Relaxed surfaces of AsSc5Se4 (I4/m)

Miller indices refer to the conventional cell with roughly a = 8.6 Å, c = 5.4 Å. A slab's termination, or an adsorbate's site, needn't be the most stable one. Unless it was free, the lattice is the bulk crystal's, which may come from another functional.

A (310) slab (4 As, 20 Sc and 16 Se atoms), relaxed in r2SCAN+rVV10:
40
Lattice="5.4423 0 0 2.7211 13.6213 0 0 0 23.2337" pbc="T T F"
As 5.442 2.728 7.304
Se 5.442 8.147 7.303
Se 2.721 10.912 7.309
Se 5.442 13.6 7.317
Se 2.721 5.481 7.403
Sc 5.442 0.095 7.731
Sc 2.721 2.722 7.712
Sc 5.442 5.355 7.735
Sc 2.721 8.198 7.767
Sc 5.442 10.879 7.752
Sc 5.442 2.718 10.046
Sc 5.442 8.252 10.073
Sc 2.721 10.898 10.114
Sc 5.442 13.559 10.082
Sc 2.721 5.436 10.221
Se 2.721 2.697 10.349
Se 5.442 5.464 10.346
As 5.442 10.907 10.321
Se 5.442 0.008 10.371
Se 2.721 8.169 10.374
Se 2.721 0.027 12.885
Se 5.442 2.716 12.863
As 2.721 5.438 12.912
Se 5.442 8.177 12.859
Se 2.721 10.881 12.888
Sc 5.442 10.909 13.013
Sc 5.442 5.448 13.12
Sc 5.442 0.006 13.188
Sc 2.721 2.787 13.151
Sc 2.721 8.094 13.161
Sc 2.721 0.002 15.521
Sc 5.442 2.629 15.502
Sc 2.721 5.466 15.481
Sc 5.442 8.147 15.467
Sc 2.721 10.99 15.498
Se 5.442 10.865 15.831
Se 2.721 2.746 15.917
Se 5.442 5.434 15.925
Se 2.721 8.198 15.931
As 2.721 13.617 15.93

A (001) slab (4 As, 20 Sc and 16 Se atoms), relaxed in r2SCAN+rVV10:
40
Lattice="8.6149 0 0 0 8.6149 0 0 0 23.0634" pbc="T T F"
Se 3.468 1.714 7.231
Se 6.901 3.468 7.231
Se 1.714 5.147 7.231
Se 5.147 6.901 7.231
As 0 0 7.281
Sc 6.103 0.847 7.649
Sc 0.847 2.512 7.649
Sc 7.768 6.103 7.649
Sc 2.512 7.768 7.649
Sc 4.307 4.307 7.672
Sc 3.454 1.795 10.002
Sc 6.82 3.454 10.002
Sc 1.795 5.161 10.002
Sc 5.161 6.82 10.002
Sc 0 0 10.074
Se 6.009 0.84 10.27
Se 0.84 2.606 10.27
As 4.307 4.307 10.263
Se 7.775 6.009 10.27
Se 2.606 7.775 10.27
As 0 0 12.801
Se 3.467 1.702 12.794
Se 6.913 3.467 12.794
Se 1.702 5.147 12.794
Se 5.147 6.913 12.794
Sc 4.307 4.307 12.989
Sc 6.102 0.853 13.062
Sc 0.853 2.513 13.062
Sc 7.762 6.102 13.062
Sc 2.513 7.762 13.062
Sc 0 0 15.391
Sc 3.46 1.795 15.414
Sc 6.82 3.46 15.414
Sc 1.795 5.155 15.414
Sc 5.155 6.82 15.414
Se 6.021 0.84 15.833
Se 0.84 2.594 15.833
As 4.307 4.307 15.782
Se 7.775 6.021 15.833
Se 2.594 7.775 15.833

A (110) slab (3 As, 15 Sc and 12 Se atoms), relaxed in r2SCAN+rVV10:
30
Lattice="5.4423 0 0 2.7211 6.0916 0 0 0 31.947" pbc="T T F"
Se 5.442 1.329 7.305
Sc 2.721 1.37 7.73
Se 2.721 3.772 8.561
Sc 5.442 3.58 8.852
Sc 5.442 0.055 9.805
As 5.442 6.058 9.859
Sc 2.721 2.365 10.998
Se 5.442 2.417 11.193
Sc 5.442 4.951 12.231
Se 2.721 4.853 12.281
Se 2.721 1.255 13.537
Sc 5.442 1.162 13.619
Se 5.442 3.66 14.727
Sc 2.721 3.72 14.783
As 0 0 15.974
Sc 2.721 0 15.974
Se 2.721 2.432 17.22
Sc 5.442 2.371 17.164
Sc 2.721 4.929 18.328
Se 5.442 4.837 18.41
Sc 2.721 1.14 19.716
Se 5.442 1.239 19.666
Se 2.721 3.674 20.754
Sc 5.442 3.726 20.949
As 2.721 0.034 22.088
Sc 2.721 6.036 22.142
Sc 2.721 2.511 23.095
Se 5.442 2.32 23.386
Sc 5.442 4.722 24.217
Se 2.721 4.763 24.642

A (130) slab (4 As, 20 Sc and 16 Se atoms), relaxed in r2SCAN+rVV10 with the first 17 atoms held:
40
Lattice="5.4423 0 0 2.7211 13.6213 0 0 0 26.8925" pbc="T T F"
Se 5.442 4.342 11.27
Sc 2.721 8.173 11.792
As 5.442 8.173 11.792
Se 5.442 12.003 12.315
Sc 2.721 12.027 12.408
Sc 5.442 2.109 12.922
Se 2.721 2.202 12.899
Se 2.721 5.971 13.411
Sc 5.442 6.064 13.387
Sc 5.442 9.767 13.901
Se 2.721 9.791 13.994
As 0 0 14.517
Sc 2.721 0 14.517
Se 5.442 3.83 15.039
Sc 2.721 3.854 15.132
Sc 2.721 7.557 15.646
Se 5.442 7.65 15.623
Se 5.442 4.922 7.376
Sc 2.721 4.775 7.802
As 2.721 2.506 8.923
Sc 5.442 2.801 9.184
Se 2.721 6.655 9.556
Sc 5.442 6.398 9.71
Se 2.721 10.387 10.111
Sc 5.442 10.289 10.405
Se 5.442 0.492 10.63
Sc 2.721 0.695 10.798
Sc 2.721 4.297 11.096
Sc 2.721 11.418 15.989
Se 5.442 11.478 16.217
Sc 5.442 1.731 16.569
Se 2.721 1.517 16.738
As 2.721 5.465 17.206
Sc 5.442 5.448 17.373
Sc 5.442 9.2 17.641
Se 2.721 9.488 17.857
Sc 2.721 3.308 18.554
Se 5.442 3.145 18.942
Sc 2.721 7.221 19.071
Se 5.442 7.225 19.53

A (100) slab (3 As, 15 Sc and 12 Se atoms), relaxed in r2SCAN+rVV10 with the first 10 atoms held:
30
Lattice="5.4423 0 0 0 8.6149 0 0 0 26.9611" pbc="T T F"
Sc 2.721 6.812 11.757
Se 0 6.908 11.764
Sc 0 4.307 12.603
As 2.721 4.307 12.603
Se 0 1.707 13.442
Sc 2.721 1.803 13.449
Se 2.721 7.776 14.311
Sc 0 7.769 14.406
Sc 2.721 5.153 15.108
Se 0 5.146 15.204
Se 2.721 2.539 7.353
Sc 0 2.314 7.686
As 0 8.442 8.112
Sc 2.721 0.034 8.464
Se 2.721 6.002 9.066
Sc 0 6.123 9.294
Se 0 3.474 10.028
Sc 2.721 3.469 10.013
Sc 0 0.833 10.715
Se 2.721 0.853 10.943
Se 2.721 2.562 15.984
Sc 0 2.531 16.194
As 0 8.589 16.914
Sc 2.721 0 17.027
Sc 0 6.038 17.614
Se 2.721 6.026 17.853
Sc 2.721 3.376 18.431
Se 0 3.647 18.817
Sc 0 1.11 19.224
Se 2.721 0.951 19.657
